Relaxed point defects in AlSiSnLiN4 (I-4)

Each is one defect in a periodic cell, named by the atoms that it adds and removes. Nearby atoms may have rearranged, and its site needn't be the most stable one. Unless it was free, the lattice is the bulk crystal's, which may come from another functional.

N in place of one Sn atom (Al10Li10N41Si10Sn9, charge -1), loosely relaxed in r2SCAN:
80
Lattice="-4.6123 0 8.3948 -9.2245 4.6123 0 -6.9184 -6.9184 -4.1974" pbc="T T T"
N -7.873 -5.694 -3.14
N -10.604 -3.539 -3.113
Si -7.043 -4.57 -2.171
Si -11.531 -4.627 -2.109
Li -13.834 -2.439 -2.099
Li -9.241 -2.318 -2.116
Si -11.548 -0.008 -2.093
N -10.452 -5.537 -1.099
N -12.616 -3.696 -1.108
N -8.01 -3.684 -1.085
N -10.455 -0.95 -1.115
N -5.832 -0.939 -1.107
N -12.621 0.918 -1.064
N -7.995 0.92 -1.108
N -15.237 -1.039 -0.917
N -15.819 -1.915 -0.285
Al -13.853 -4.605 0.01
Al -9.222 -4.649 0.038
Sn -11.541 -2.323 -0.005
Sn -6.917 -2.299 -0.001
Al -9.218 -0.018 -0.028
Al -4.616 -0.004 -0.009
Sn -6.918 2.313 -0.026
Al -9.229 4.587 -0.007
Al -13.76 0.045 0.11
Sn -11.509 2.311 0.069
N -10.168 -3.376 1.092
N -5.57 -3.402 1.102
N -12.892 -1.224 1.109
N -8.293 -1.23 1.087
N -3.721 -1.233 1.09
N -10.117 1.179 1.064
N -5.548 1.216 1.079
N -8.288 3.384 1.082
N -8.33 -5.732 1.168
N -14.661 -3.452 1.162
Si -18.402 -2.282 2.044
Li -11.537 -4.623 2.09
Si -13.843 -2.329 2.103
Si -9.229 -2.307 2.101
Si -4.625 -2.309 2.115
Li -16.137 -0.103 2.05
Li -11.5 0.005 2.122
Li -6.921 0.013 2.1
Si -9.241 2.323 2.114
Li -2.227 0.012 2.183
N -10.411 3.172 2.957
N -10.335 -6.024 3.097
N -17.369 -3.227 3.104
N -12.715 -3.214 3.142
N -8.147 -3.228 3.11
N -14.904 -1.384 3.133
N -10.295 -1.379 3.127
N -5.709 -1.38 3.106
N -12.772 1.361 3.104
N -8.127 1.371 3.087
Sn -9.223 -4.655 4.133
Sn -13.874 -4.605 4.121
Al -16.152 -2.311 4.189
Al -11.506 -2.307 4.229
Al -6.927 -2.312 4.201
Sn -13.837 -0.007 4.215
Sn -9.21 0.027 4.2
Sn -4.593 -0.011 4.201
Al -11.495 2.344 4.157
N -10.571 -3.574 5.339
N -17.113 -1.097 5.316
N -12.453 -1.094 5.311
N -7.858 -1.098 5.295
N -15.231 1.076 5.303
N -10.605 1.091 5.281
N -5.983 1.055 5.286
N -12.453 3.515 5.289
Li -9.259 2.469 6.142
Li -9.205 -2.318 6.31
Si -11.519 0.008 6.285
Si -6.915 -0.021 6.29
Li -13.832 2.304 6.293
N -5.845 -0.953 7.307
N -8.013 0.902 7.28

N in place of one Sn atom (Al10Li10N41Si10Sn9, charge -3), loosely relaxed in r2SCAN:
80
Lattice="-4.6123 0 8.3948 -9.2245 4.6123 0 -6.9184 -6.9184 -4.1974" pbc="T T T"
N -10.587 -3.544 -3.124
N -7.903 -5.745 -3.04
Si -11.508 -4.625 -2.116
Li -13.856 -2.35 -2.149
Li -9.211 -2.361 -2.1
Si -11.568 -0.004 -2.124
Si -6.87 -4.757 -2.03
N -12.588 -3.669 -1.157
N -10.446 -0.953 -1.173
N -10.449 -5.532 -1.079
N -14.907 -1.077 -1.086
N -5.838 -0.953 -1.1
N -12.628 0.899 -1.076
N -8.004 0.907 -1.121
N -7.952 -3.772 -1.048
Al -13.878 -4.523 -0.092
Al -9.234 -0.027 -0.056
Sn -6.909 -2.351 0.013
Sn -11.539 -2.284 -0.026
Al -4.613 0.001 -0.018
Sn -11.554 2.27 0.048
Sn -6.933 2.29 -0.01
Al -9.221 -4.642 0.087
Al -13.842 -0.091 0.064
Al -9.3 4.542 0.098
N -15.332 -1.719 0.285
N -14.672 -3.065 0.79
N -10.138 1.156 1.036
N -5.535 -3.406 1.103
N -10.187 -3.326 1.082
N -8.297 -1.221 1.061
N -3.722 -1.225 1.094
N -5.543 1.209 1.089
N -8.313 3.316 1.101
N -12.734 -1.134 1.173
N -8.561 -5.616 1.413
Li -16.004 -0.432 1.737
Si -13.787 -2.231 2.032
Li -11.54 -4.638 2.083
Si -18.531 -2.279 2.121
Si -9.243 -2.272 2.099
Si -4.637 -2.313 2.111
Li -6.932 -0.002 2.09
Si -9.299 2.291 2.134
Li -11.48 0.042 2.151
Li -2.206 -0.025 2.259
N -10.427 3.107 3.017
N -12.753 -3.251 3.07
N -17.409 -3.239 3.105
N -8.175 -3.15 3.126
N -14.872 -1.421 3.13
N -10.317 -1.363 3.142
N -5.718 -1.36 3.106
N -8.144 1.346 3.089
N -12.81 1.362 3.132
N -10.462 -6.09 3.199
Sn -9.219 -4.68 4.023
Sn -13.81 -4.625 4.198
Al -11.519 -2.366 4.217
Al -16.146 -2.322 4.163
Al -6.938 -2.297 4.199
Sn -13.861 -0.019 4.218
Sn -9.229 0.02 4.222
Sn -4.625 0.022 4.21
Al -11.54 2.332 4.168
N -17.073 -1.078 5.225
N -10.596 -3.643 5.293
N -12.456 -1.119 5.3
N -7.858 -1.079 5.313
N -15.234 1.096 5.297
N -10.625 1.086 5.299
N -6.047 1.129 5.267
N -12.518 3.508 5.307
Li -9.319 2.652 5.964
Li -9.225 -2.387 6.282
Si -11.527 -0.018 6.288
Si -6.937 0.019 6.301
Li -13.868 2.313 6.31
N -5.894 -0.937 7.326
N -8.022 0.967 7.278

N in place of one Sn atom (Al10Li10N41Si10Sn9, charge -5), loosely relaxed in r2SCAN:
80
Lattice="-4.6123 0 8.3948 -9.2245 4.6123 0 -6.9184 -6.9184 -4.1974" pbc="T T T"
N -7.851 -5.674 -3.095
N -10.601 -3.557 -3.104
Si -11.551 -4.616 -2.087
Li -9.221 -2.401 -2.114
Si -6.876 -4.674 -2.032
Li -13.943 -2.35 -1.982
Si -11.513 0.01 -2.01
N -10.493 -5.496 -1.051
N -12.624 -3.689 -1.083
N -8.015 -3.706 -1.084
N -10.412 -1.036 -1.136
N -5.814 -0.983 -1.108
N -15.002 -0.896 -1.083
N -7.945 0.85 -1.129
N -12.519 0.945 -0.942
Al -9.119 -0.169 -0.095
Sn -6.832 2.289 -0.13
Sn -6.858 -2.407 -0.003
Sn -11.556 -2.321 0.04
Al -13.834 -0.05 0.024
Al -4.623 -0.021 0.002
Al -9.194 -4.671 0.061
Al -13.858 -4.583 0.091
Al -9.229 4.557 0.1
Li -16.177 -2.254 0.177
Sn -11.435 2.333 0.348
N -9.956 0.976 0.962
N -8.186 3.281 1.038
N -14.674 -3.365 1.1
N -10.153 -3.37 1.126
N -8.207 -1.308 1.096
N -3.84 -1.234 1.128
N -5.546 1.21 1.087
N -5.547 -3.45 1.175
N -12.837 -1.177 1.179
N -8.384 -5.729 1.263
Si -9.102 2.122 1.95
Si -13.842 -2.338 2.081
Si -9.188 -2.324 2.135
Li -16.152 -0.12 2.092
Li -6.876 -0.018 2.123
Li -2.342 0.129 2.129
Li -11.513 -4.637 2.151
Si -4.658 -2.317 2.171
Si -18.448 -2.24 2.168
Li -11.437 0.032 2.153
N -10.542 2.854 2.391
N -12.713 -3.22 3.142
N -10.248 -1.37 3.15
N -8.088 1.347 3.133
N -10.363 -5.981 3.226
N -8.129 -3.233 3.179
N -17.371 -3.141 3.173
N -14.886 -1.386 3.155
N -5.713 -1.375 3.19
N -12.801 1.392 3.199
N -10.791 3.778 3.487
Sn -13.84 -4.62 4.145
Al -16.129 -2.302 4.219
Al -11.495 -2.323 4.217
Sn -13.839 -0.018 4.242
Sn -9.229 -4.635 4.26
Al -6.915 -2.316 4.273
Sn -9.191 0.045 4.266
Sn -4.514 -0.039 4.269
Al -11.569 2.398 4.328
N -10.589 -3.508 5.335
N -17.036 -1.059 5.344
N -12.467 -1.143 5.31
N -10.654 1.031 5.258
N -5.966 1.029 5.339
N -7.844 -1.103 5.354
N -15.197 1.083 5.365
N -12.573 3.479 5.577
Si -11.499 -0.061 6.268
Li -9.15 -2.352 6.38
Si -6.878 -0.056 6.375
Li -13.894 2.266 6.455
N -5.84 -0.995 7.406
N -7.955 0.834 7.377

N in place of one Sn atom (Al10Li10N41Si10Sn9, charge -7), loosely relaxed in r2SCAN:
80
Lattice="-4.6123 0 8.3948 -9.2245 4.6123 0 -6.9184 -6.9184 -4.1974" pbc="T T T"
N -7.842 -5.677 -3.101
N -10.557 -3.494 -3.091
Si -11.58 -4.58 -2.155
Li -9.193 -2.404 -2.084
Si -6.874 -4.669 -2.037
Li -13.962 -2.374 -2.03
Si -11.503 0.06 -1.972
N -10.502 -5.431 -1.168
N -12.664 -3.67 -1.121
N -8 -3.71 -1.072
N -5.788 -1.055 -1.086
N -10.431 -1.039 -1.128
N -14.988 -0.889 -1.099
N -7.948 0.683 -1.118
N -12.519 0.98 -0.916
Sn -6.841 2.375 -0.404
Al -9.132 -0.208 -0.08
Al -9.243 -4.702 0.009
Sn -6.851 -2.431 0.047
Sn -11.58 -2.343 0.018
Al -13.823 -0.048 0.025
Al -4.661 -0.008 0.024
Al -13.912 -4.541 0.075
Al -9.226 4.554 0.061
Li -16.193 -2.228 0.155
Sn -11.452 2.381 0.364
N -9.969 0.982 0.93
N -8.177 3.263 0.949
N -5.588 1.293 0.979
N -10.181 -3.401 1.102
N -14.695 -3.276 1.065
N -8.241 -1.349 1.104
N -8.4 -5.749 1.207
N -5.52 -3.48 1.191
N -12.814 -1.164 1.18
N -3.865 -1.216 1.154
Si -9.089 2.133 1.885
Li -11.549 -4.684 2.101
Si -9.212 -2.374 2.121
Si -13.843 -2.306 2.085
Li -16.162 -0.143 2.094
Li -6.88 0.042 2.066
Li -11.436 0.056 2.144
Si -18.362 -2.252 2.219
Si -4.691 -2.291 2.202
Li -2.356 0.102 2.181
N -10.52 2.868 2.361
N -12.73 -3.243 3.116
N -10.263 -1.402 3.117
N -5.85 -1.383 3.084
N -8.114 1.368 3.102
N -10.361 -5.969 3.2
N -8.157 -3.274 3.176
N -14.824 -1.314 3.181
N -17.233 -2.931 3.315
N -12.796 1.456 3.256
N -10.762 3.693 3.519
Sn -13.863 -4.623 4.16
Al -11.501 -2.358 4.182
Al -6.931 -2.315 4.243
Sn -9.174 0.01 4.213
Sn -9.234 -4.666 4.273
Al -16.027 -2.177 4.322
Sn -13.789 0.028 4.291
Sn -4.515 -0.03 4.304
Al -11.555 2.385 4.49
N -10.591 -3.512 5.322
N -12.456 -1.205 5.287
N -7.866 -1.121 5.348
N -10.625 0.917 5.26
N -6.113 1.109 5.334
N -17.027 -0.992 5.408
N -15.193 1.114 5.378
N -12.215 3.125 6.067
Si -11.486 -0.161 6.282
Li -9.149 -2.362 6.38
Si -6.921 -0.02 6.352
Li -13.897 2.259 6.487
N -5.867 -0.965 7.378
N -7.99 0.831 7.403

N in place of one Sn atom (Al10Li10N41Si10Sn9, charge +2, atomic moments summing to 0.6 μB), loosely relaxed in r2SCAN:
80
Lattice="-4.6123 0 8.3948 -9.2245 4.6123 0 -6.9184 -6.9184 -4.1974" pbc="T T T"
N -7.841 -5.681 -3.174
N -10.594 -3.533 -3.048
Si -6.913 -4.579 -2.187
Si -11.531 -4.63 -2.062
Li -9.235 -2.29 -2.057
Si -11.528 0.019 -2.061
Li -13.872 -2.305 -2.02
N -14.893 -0.76 -1.299
N -10.45 -5.589 -1.07
N -12.621 -3.687 -1.057
N -7.951 -3.734 -1.075
N -5.843 -0.94 -1.091
N -8.019 0.917 -1.068
N -12.584 0.997 -1.084
N -10.467 -0.898 -1.011
Al -9.171 -4.698 -0.084
Sn -11.516 -2.333 0.039
Sn -6.917 -2.303 0.014
Al -4.624 -0.011 0.021
Al -13.818 0.069 -0.029
Sn -11.512 2.368 0.004
Al -9.241 0.034 0.079
Sn -6.936 2.258 0.07
N -16.406 -2.767 0.296
N -15.185 -3.122 0.789
N -17.177 -1.739 0.873
N -12.993 -1.242 1.035
N -10.086 -3.479 1.066
N -5.527 -3.37 1.101
N -8.293 -1.224 1.11
N -3.645 -1.186 1.138
N -5.545 1.199 1.144
N -8.285 3.451 1.118
N -10.163 1.348 1.213
Li -16.079 -0.032 2.034
Li -11.531 -4.626 2.062
Si -18.379 -2.47 2.113
Si -9.205 -2.349 2.074
Si -4.598 -2.288 2.109
Si -14.006 -2.178 2.051
Li -11.558 0.029 2.074
Li -6.909 -0.038 2.129
Li -2.26 0.064 2.145
Si -9.138 2.386 2.173
N -12.93 -3.234 2.942
N -10.186 -6.003 2.999
N -10.347 -1.406 3.011
N -8.11 -3.272 3.066
N -5.687 -1.383 3.124
N -15.015 -1.331 3.134
N -12.735 1.381 3.099
N -8.154 1.354 3.123
N -17.333 -3.327 3.171
N -10.078 3.433 3.455
Al -11.494 -6.893 4.133
Al -11.616 -2.307 4.075
Al -6.955 2.299 4.146
Sn -13.884 -4.613 4.175
Sn -9.19 -4.616 4.188
Al -6.917 -2.324 4.194
Sn -9.267 -0.061 4.16
Sn -13.858 0.018 4.212
Sn -4.647 -0.006 4.238
Al -16.165 -2.316 4.272
Al -11.578 2.268 4.259
N -10.649 -3.509 5.15
N -17.086 -1.077 5.347
N -12.486 -1.11 5.264
N -7.868 -1.089 5.264
N -10.62 1.043 5.277
N -15.212 1.089 5.313
N -6.042 1.128 5.294
N -12.485 3.488 5.313
Li -9.245 -2.298 6.27
Si -11.559 -0.034 6.303
Si -6.957 0.008 6.277
Li -13.859 2.287 6.32
Li -9.362 2.174 6.358
N -5.829 -0.894 7.263
N -8.05 0.935 7.278

N in place of one Sn atom (Al10Li10N41Si10Sn9, charge -2, atomic moments summing to 0.7 μB), loosely relaxed in r2SCAN:
80
Lattice="-4.6123 0 8.3948 -9.2245 4.6123 0 -6.9184 -6.9184 -4.1974" pbc="T T T"
N -7.879 -5.748 -3.05
N -10.591 -3.54 -3.117
Si -11.525 -4.623 -2.121
Li -13.865 -2.373 -2.139
Li -9.217 -2.352 -2.099
Si -11.551 -0.007 -2.115
Si -6.909 -4.751 -2.003
N -12.596 -3.658 -1.15
N -10.443 -0.953 -1.151
N -10.469 -5.534 -1.096
N -7.973 -3.753 -1.052
N -5.842 -0.953 -1.102
N -12.613 0.915 -1.086
N -8.008 0.902 -1.119
N -14.96 -1.133 -1.002
Al -13.882 -4.529 -0.114
Sn -11.527 -2.294 -0.018
Sn -6.919 -2.34 0.011
Al -9.23 -0.026 -0.039
Al -4.624 0.007 -0.019
Sn -11.539 2.301 0.048
Sn -6.938 2.297 -0.026
Al -9.231 -4.658 0.055
Al -13.793 -0.021 0.055
Al -9.27 4.563 0.051
N -15.282 -1.734 0.317
N -14.712 -3.014 0.77
N -10.141 1.169 1.038
N -10.185 -3.36 1.085
N -5.536 -3.404 1.092
N -8.306 -1.235 1.078
N -3.725 -1.219 1.087
N -5.558 1.218 1.081
N -8.314 3.335 1.082
N -8.468 -5.728 1.24
N -12.768 -1.146 1.164
Li -16.014 -0.381 1.781
Li -11.538 -4.636 2.077
Si -18.49 -2.283 2.079
Si -9.241 -2.307 2.105
Si -4.634 -2.308 2.108
Si -13.782 -2.226 2.084
Li -11.483 0.037 2.149
Li -6.937 0.001 2.091
Si -9.302 2.312 2.126
Li -2.214 -0.026 2.252
N -10.413 3.136 3.025
N -12.762 -3.268 3.074
N -17.396 -3.236 3.098
N -8.17 -3.2 3.126
N -14.88 -1.41 3.142
N -10.317 -1.395 3.144
N -5.721 -1.365 3.103
N -12.801 1.364 3.118
N -8.156 1.358 3.084
N -10.404 -6.05 3.156
Sn -9.224 -4.669 4.101
Sn -13.825 -4.639 4.215
Al -11.521 -2.375 4.232
Al -16.152 -2.322 4.176
Al -6.938 -2.305 4.195
Sn -13.848 -0.003 4.223
Sn -9.237 0.015 4.205
Sn -4.627 0.018 4.209
Al -11.534 2.342 4.163
N -10.597 -3.652 5.346
N -17.08 -1.091 5.264
N -12.459 -1.124 5.298
N -7.861 -1.076 5.299
N -15.232 1.092 5.298
N -10.629 1.079 5.29
N -6.057 1.145 5.257
N -12.526 3.501 5.313
Li -9.325 2.571 6.03
Li -9.222 -2.355 6.293
Si -11.531 -0.019 6.286
Si -6.946 0.03 6.286
Li -13.867 2.311 6.308
N -5.888 -0.916 7.306
N -8.033 0.976 7.27

N in place of one Sn atom (Al10Li10N41Si10Sn9, charge -4, atomic moments summing to 0.7 μB), loosely relaxed in r2SCAN:
80
Lattice="-4.6123 0 8.3948 -9.2245 4.6123 0 -6.9184 -6.9184 -4.1974" pbc="T T T"
N -7.857 -5.635 -3.103
N -10.607 -3.553 -3.102
Si -11.546 -4.618 -2.087
Li -9.227 -2.39 -2.09
Si -6.884 -4.651 -2.031
Li -13.935 -2.355 -1.99
Si -11.509 -0.002 -2.028
N -10.483 -5.502 -1.053
N -12.626 -3.7 -1.083
N -8.014 -3.687 -1.066
N -10.422 -1.012 -1.103
N -5.825 -1.001 -1.063
N -15.025 -0.909 -1.089
N -7.974 0.84 -1.095
N -12.538 0.937 -0.984
Sn -6.779 2.264 -0.162
Sn -6.878 -2.402 0.048
Sn -11.564 -2.329 0.039
Al -13.848 -0.057 0.01
Al -9.165 -0.135 -0.031
Al -4.604 -0.042 0.015
Al -9.202 -4.652 0.061
Al -13.862 -4.574 0.095
Al -9.228 4.564 0.123
Li -16.154 -2.261 0.191
Sn -11.455 2.325 0.215
N -8.138 3.254 0.981
N -14.692 -3.363 1.095
N -10.159 -3.368 1.132
N -8.233 -1.28 1.133
N -3.766 -1.259 1.136
N -10.043 1.03 1.059
N -5.528 1.19 1.094
N -8.379 -5.767 1.202
N -5.525 -3.448 1.184
N -12.849 -1.18 1.163
Si -9.043 2.153 1.939
Si -13.85 -2.337 2.071
Li -16.161 -0.126 2.082
Li -6.876 -0.019 2.14
Li -2.381 0.126 2.086
Li -11.517 -4.63 2.156
Si -9.205 -2.323 2.152
Si -4.615 -2.333 2.176
Si -18.445 -2.232 2.164
Li -11.478 -0.021 2.156
N -10.307 3.248 2.258
N -12.719 -3.214 3.127
N -17.357 -3.146 3.145
N -14.891 -1.386 3.145
N -10.352 -5.98 3.225
N -8.133 -3.242 3.173
N -10.264 -1.37 3.164
N -5.682 -1.39 3.182
N -12.747 1.377 3.208
N -8.124 1.357 3.156
N -10.873 3.596 3.426
Sn -13.848 -4.606 4.136
Al -16.129 -2.305 4.21
Al -11.508 -2.33 4.225
Sn -13.834 -0.04 4.238
Sn -9.233 -4.633 4.274
Al -6.906 -2.326 4.258
Sn -9.205 0.026 4.29
Sn -4.534 -0.02 4.266
Al -11.617 2.319 4.454
N -10.585 -3.496 5.342
N -12.479 -1.159 5.328
N -17.034 -1.07 5.338
N -7.833 -1.108 5.347
N -10.652 0.997 5.33
N -5.971 1.039 5.333
N -15.184 1.076 5.353
N -12.569 3.499 5.552
Si -11.525 -0.099 6.316
Li -9.173 -2.354 6.371
Si -6.876 -0.048 6.365
Li -13.879 2.273 6.436
N -5.815 -0.984 7.378
N -7.95 0.823 7.383

Li in place of one N atom (Al10Li11N39Si10Sn10, charge +4), relaxed in r2SCAN:
80
Lattice="-4.6123 0 8.3948 -9.2245 4.6123 0 -6.9184 -6.9184 -4.1974" pbc="T T T"
N -7.836 -5.669 -3.096
N -10.533 -3.575 -2.99
Si -6.915 -4.553 -2.117
Li -9.153 -2.313 -2.092
Si -11.532 0.041 -2.08
Si -11.481 -4.719 -2.035
Li -13.949 -2.26 -2.049
N -12.599 -3.653 -1.18
N -10.398 -0.902 -1.167
N -15.023 -0.872 -1.143
N -5.796 -0.94 -1.077
N -8 0.919 -1.139
N -12.597 0.972 -1.099
N -10.411 -5.594 -1.011
N -7.981 -3.689 -1.048
Sn -16.162 -2.256 -0.215
Sn -11.386 -2.327 -0.123
Al -9.183 -4.637 0.049
Sn -6.891 -2.293 0.014
Al -13.811 0.038 -0.031
Al -9.212 0.001 -0.01
Al -4.582 -0.02 0.014
Sn -11.515 2.343 -0.007
Sn -6.958 2.213 0.051
N -12.815 -1.225 0.997
N -10.148 -3.4 1.108
N -5.513 -3.417 1.137
N -14.81 -3.325 1.067
N -8.285 -1.21 1.084
N -3.664 -1.224 1.107
N -10.145 1.229 1.054
N -5.517 1.187 1.121
N -8.282 3.404 1.092
N -17.381 -1.269 1.19
Si -13.506 -2.516 1.783
Li -7.063 -4.322 1.976
Li -11.478 -4.656 2.083
Si -9.232 -2.268 2.092
Si -4.588 -2.294 2.115
Li -11.493 0.021 2.072
Li -6.898 -0.033 2.117
Li -2.332 -0.012 2.083
Si -9.227 2.296 2.062
Si -18.453 -2.314 2.16
Li -16.009 -2.282 2.303
N -10.292 -5.965 3.112
N -8.161 -3.193 3.109
N -5.665 -1.379 3.126
N -10.325 -1.339 3.072
N -12.687 1.406 3.112
N -8.148 1.383 3.071
N -10.316 3.239 3.052
N -17.354 -3.237 3.231
N -12.852 -3.133 3.173
Al -6.914 2.274 4.116
Al -11.527 -6.897 4.198
Sn -13.851 -4.642 4.219
Sn -9.25 -4.555 4.188
Al -6.937 -2.254 4.175
Al -11.506 -2.247 4.19
Sn -9.215 0.004 4.174
Al -11.461 2.342 4.219
Sn -4.609 -0.03 4.263
Sn -13.625 0.276 4.481
Al -16.536 -2.609 4.776
N -10.612 -3.473 5.274
N -12.432 -1.098 5.338
N -17.097 -1.009 5.31
N -7.841 -1.049 5.283
N -15.241 1.118 5.274
N -10.576 1.084 5.298
N -5.99 1.14 5.289
N -12.414 3.521 5.339
Li -9.201 -2.276 6.288
Si -11.455 -0.004 6.33
Si -6.92 0.032 6.289
Li -9.231 2.193 6.315
Li -13.817 2.405 6.387
N -5.828 -0.888 7.289
N -8.008 0.949 7.303

Li in place of one N atom (Al10Li11N39Si10Sn10, charge -2), loosely relaxed in r2SCAN:
80
Lattice="-4.6123 0 8.3948 -9.2245 4.6123 0 -6.9184 -6.9184 -4.1974" pbc="T T T"
N -7.791 -5.738 -3.098
N -10.513 -3.572 -3.043
Si -11.493 -4.642 -2.08
Si -6.853 -4.632 -2.124
Li -13.744 -2.311 -2.112
Si -11.499 0 -2.097
Li -9.471 -2.549 -1.566
N -10.404 -0.945 -1.16
N -5.805 -0.884 -1.187
N -10.389 -5.586 -1.095
N -12.583 -3.734 -1.14
N -7.947 -3.726 -1.115
N -15.012 -0.948 -1.115
N -7.978 0.926 -1.134
N -12.652 0.813 -1.002
Sn -6.928 -2.221 -0.113
Al -9.243 0.003 -0.069
Al -4.599 -0.001 -0.056
Sn -11.536 2.285 -0.074
Al -9.156 -4.673 0.014
Sn -16.079 -2.336 -0.035
Sn -6.907 2.268 0.002
Sn -11.661 -2.228 0.146
Al -13.94 -0.007 0.14
N -14.784 -3.514 1.009
N -10.048 -3.425 1.031
N -5.588 -3.19 1.014
N -8.281 -1.19 1.033
N -3.642 -1.172 1.036
N -10.156 1.231 1.045
N -17.432 -1.262 1.116
N -5.491 1.205 1.065
N -8.273 3.384 1.067
N -13.861 -0.921 1.731
Si -9.174 -2.32 2.024
Li -16.011 0.091 1.991
Li -11.509 -4.558 2.056
Si -18.412 -2.328 2.099
Si -4.61 -2.215 2.06
Li -11.692 -0.037 2.092
Li -6.901 -0.005 2.063
Li -2.269 -0.038 2.08
Si -9.224 2.302 2.053
Si -14.198 -2.47 2.308
N -10.267 -1.385 3.023
N -8.128 1.354 3.025
N -10.273 -5.981 3.073
N -17.377 -3.281 3.11
N -8.087 -3.205 3.075
N -5.701 -1.314 3.099
N -12.762 1.492 3.067
N -10.287 3.24 3.063
N -12.801 -3.231 3.192
Sn -14.011 0.02 3.988
Al -16.056 -2.386 4.127
Al -11.44 -2.301 4.144
Sn -9.234 0.017 4.137
Al -6.886 2.277 4.12
Sn -13.814 -4.728 4.208
Sn -9.144 -4.617 4.151
Al -20.712 -2.315 4.167
Al -6.908 -2.268 4.219
Sn -4.585 0 4.212
Al -11.53 2.328 4.151
Li -13.756 -2.262 4.802
N -17.002 -1.099 5.219
N -12.366 -1.055 5.182
N -10.578 1.129 5.234
N -10.547 -3.55 5.25
N -7.875 -1.041 5.271
N -5.97 1.094 5.275
N -12.432 3.533 5.29
N -15.291 1.261 5.448
Si -11.525 0.026 6.201
Li -9.203 -2.336 6.29
Si -6.912 0.015 6.263
Li -13.82 2.296 6.278
Li -9.222 2.305 6.266
N -5.832 -0.884 7.289
N -8.008 0.938 7.253

Li in place of one N atom (Al10Li11N39Si10Sn10, charge -4), loosely relaxed in r2SCAN:
80
Lattice="-4.6123 0 8.3948 -9.2245 4.6123 0 -6.9184 -6.9184 -4.1974" pbc="T T T"
N -7.859 -5.677 -3.134
N -10.507 -3.693 -2.921
N -12.329 -1.484 -2.227
Si -6.918 -4.574 -2.15
Li -9.17 -2.206 -2.112
Si -11.476 -4.807 -2.033
Li -13.939 -2.391 -1.95
Si -11.459 -0.004 -1.941
N -5.835 -0.898 -1.203
N -12.574 -3.946 -1.071
N -7.995 -3.677 -1.094
N -15.093 -0.89 -1.119
N -7.936 0.987 -1.097
N -10.369 -5.688 -1.02
N -10.227 -0.803 -1
N -12.603 0.964 -1.012
Sn -11.544 -2.275 -0.3
Sn -6.909 -2.242 -0.082
Al -4.609 -0.012 -0.08
Al -9.213 -4.604 0.012
Sn -16.061 -2.28 0.049
Al -13.836 -0.018 -0.005
Sn -6.857 2.338 0.014
Al -9.118 0.102 0.054
Sn -11.532 2.319 0.051
N -14.728 -3.577 0.972
N -10.149 -3.321 0.982
N -5.519 -3.298 1.016
N -12.861 -1.303 0.953
N -8.225 -1.156 1.08
N -3.692 -1.159 1.066
N -5.512 1.146 1.061
N -10.117 1.279 1.117
N -8.271 3.413 1.097
N -17.468 -1.182 1.184
Li -7.012 -4.154 1.947
Si -13.886 -2.328 1.944
Li -11.498 -4.544 2.039
Si -9.253 -2.235 2.018
Si -4.567 -2.29 2.111
Li -11.612 -0.013 2.07
Li -6.869 -0.047 2.109
Li -2.27 -0.011 2.091
Si -9.192 2.335 2.115
Si -18.447 -2.276 2.182
Li -16.016 -1.531 2.611
N -10.392 -5.968 3.028
N -12.761 -3.205 3.033
N -8.18 -3.061 3.039
N -10.356 -1.321 3.024
N -8.134 1.306 3.047
N -12.661 1.472 3.039
N -5.673 -1.387 3.137
N -10.243 3.291 3.12
N -17.284 -3.107 3.257
Sn -14.245 -0.249 3.99
Sn -13.831 -4.559 4.146
Al -11.563 -2.259 4.139
Al -11.525 -6.89 4.176
Sn -9.074 -4.644 4.221
Al -6.93 -2.332 4.205
Sn -9.244 -0.028 4.169
Al -6.878 2.137 4.159
Al -11.494 2.308 4.155
Sn -4.548 -0.104 4.292
Al -16.141 -2.314 4.729
N -10.649 -3.482 5.236
N -12.501 -1.012 5.185
N -7.865 -1.082 5.294
N -5.953 0.999 5.311
N -10.558 1.12 5.27
N -15.307 1.118 5.385
N -12.349 3.479 5.372
Si -11.572 0.037 6.201
Li -9.213 -2.361 6.258
Si -6.916 -0.031 6.306
Li -13.832 2.217 6.28
Li -9.186 2.335 6.297
N -5.839 -0.942 7.323
N -7.99 0.942 7.274
